Relaxed point defects in Hf3Ir (I-42m)

Each is one defect in a periodic cell, named by the atoms that it adds and removes. Nearby atoms may have rearranged, and its site needn't be the most stable one. Unless it was free, the lattice is the bulk crystal's, which may come from another functional.

One interstitial S atom (Hf48Ir16S), relaxed in r2SCAN with the lattice free:
65
Lattice="0 0.1549 -11.3443 0 10.8258 5.5274 10.5211 0.0775 -5.6722" pbc="T T T"
Hf 9.574 1.238 -12.8
Hf 7.437 3.375 -12.831
Ir 8.296 5.592 -11.454
Ir 5.26 2.398 -11.411
Hf 3.667 0.154 -11.349
Hf 6.821 0.154 -11.349
Hf 0.973 1.195 -10.108
Hf 3.112 3.348 -10.057
Hf 8.322 2.462 -10.041
Hf 7.356 7.735 -10.007
Hf 6.229 4.512 -9.893
Hf 4.305 6.695 -9.915
Hf 9.636 9.679 -9.649
Ir 7.445 0.162 -8.595
Hf 5.236 1.698 -8.577
Ir 0.02 3.307 -8.632
Hf 1.592 5.567 -8.586
Hf 8.953 5.567 -8.586
Hf 5.236 9.436 -8.595
Ir 7.445 10.972 -8.576
Hf 9.636 1.455 -7.523
Hf 4.305 4.439 -7.257
Hf 6.229 6.622 -7.279
Hf 2.155 2.328 -7.225
Hf 7.356 3.399 -7.165
Hf 3.112 7.786 -7.114
Hf 8.322 8.672 -7.131
Hf 0.016 3.958 -5.834
Ir 2.277 5.525 -5.764
Ir 5.26 8.736 -5.761
Hf 3.669 0.077 -5.677
Hf 6.776 0.077 -5.677
S 9.422 0.077 -5.677
Ir 5.29 2.294 -5.741
Ir 8.296 5.542 -5.717
Hf 0.02 7.054 -5.686
Hf 0.999 1.179 -4.5
Hf 3.159 3.259 -4.388
Hf 9.574 9.896 -4.372
Hf 8.439 2.247 -4.312
Hf 7.437 7.759 -4.341
Hf 2.206 8.692 -4.282
Hf 6.273 4.37 -4.215
Hf 4.367 6.618 -4.243
Ir 0.102 3.385 -3.047
Ir 2.987 10.928 -2.985
Hf 5.271 1.596 -2.893
Hf 1.707 5.49 -2.914
Hf 8.958 5.489 -2.914
Hf 5.271 9.383 -2.934
Ir 2.987 0.051 -2.842
Ir 0.102 7.594 -2.78
Hf 4.367 4.361 -1.584
Hf 6.273 6.609 -1.612
Hf 2.206 2.287 -1.545
Hf 8.439 8.732 -1.515
Hf 3.159 7.72 -1.439
Hf 0.999 9.8 -1.327
Hf 0.02 3.925 -0.141
Ir 2.277 5.454 -0.063
Ir 5.29 8.685 -0.086
Hf 0.016 7.021 0.006
Hf 2.155 8.651 1.397
Ir 0.02 7.672 2.805
Hf 0.973 9.784 4.281
